Relaxed crystal structures

CsHg2I5 (P321), relaxed in r2SCAN+rVV10:
{"group": "P321", "cell": {"a": 7.432, "c": 7.142}, "sites": [["Cs", "1b", 0, 0, 0.5], ["Hg", "2d", "1/3", "2/3", 0.162], ["I", "2d", "1/3", "2/3", 0.5409], ["I", "3e", 0.2989, 0, 0]]}

CsHg2I5 (R32), relaxed in r2SCAN+rVV10:
{"group": "R32", "cell": {"a": 7.387, "c": 22.096}, "sites": [["Cs", "3b", 0, 0, 0.5], ["Hg", "6c", 0, 0, 0.2749], ["I", "6c", 0, 0, 0.1529], ["I", "9d", 0.3106, 0, 0]]}

Cs2AuI7 (I4/mmm), relaxed in r2SCAN+rVV10:
{"group": "I4/mmm", "cell": {"a": 8.625, "c": 12.33}, "sites": [["Cs", "4d", 0, 0.5, 0.25], ["Au", "2a", 0, 0, 0], ["I", "2b", 0, 0, 0.5], ["I", "8h", 0.219, 0.219, 0], ["I", "4e", 0, 0, 0.2638]]}

Cs2TlI7 (I4/mmm), relaxed in r2SCAN+rVV10:
{"group": "I4/mmm", "cell": {"a": 9.099, "c": 12.12}, "sites": [["Cs", "4d", 0, 0.5, 0.25], ["Tl", "2a", 0, 0, 0], ["I", "2b", 0, 0, 0.5], ["I", "8h", 0.2271, 0.2271, 0], ["I", "4e", 0, 0, 0.2628]]}

Cs2TaI7 (Fm-3m), relaxed in r2SCAN+rVV10:
{"group": "Fm-3m", "cell": {"a": 12.693}, "sites": [["Cs", "8c", 0.25, 0.25, 0.25], ["Ta", "4a", 0, 0, 0], ["I", "4b", 0.5, 0.5, 0.5], ["I", "24e", 0.2179, 0, 0]]}

Cs2AuI7 (I4/mmm), relaxed in r2SCAN:
{"group": "I4/mmm", "cell": {"a": 8.773, "c": 12.61}, "sites": [["Cs", "4d", 0, 0.5, 0.25], ["Au", "2a", 0, 0, 0], ["I", "2b", 0, 0, 0.5], ["I", "8h", 0.2156, 0.2156, 0], ["I", "4e", 0, 0, 0.2682]]}

CsGeI3 (R3m), relaxed in r2SCAN+rVV10:
{"group": "R3m", "cell": {"a": 8.323, "c": 10.508}, "sites": [["Cs", "3a", 0, 0, 0], ["Ge", "3a", 0, 0, 0.4681], ["I", "9b", 0.1657, -0.1657, 0.3367]]}

CsInI3 (Pm-3m), relaxed in r2SCAN+rVV10:
{"group": "Pm-3m", "cell": {"a": 6.039}, "sites": [["Cs", "1a", 0, 0, 0], ["In", "1b", 0.5, 0.5, 0.5], ["I", "3c", 0, 0.5, 0.5]]}

Cs2ThI6 (Fm-3m), relaxed in r2SCAN+rVV10:
{"group": "Fm-3m", "cell": {"a": 11.945}, "sites": [["Cs", "8c", 0.25, 0.25, 0.25], ["Th", "4a", 0, 0, 0], ["I", "24e", 0.256, 0, 0]]}
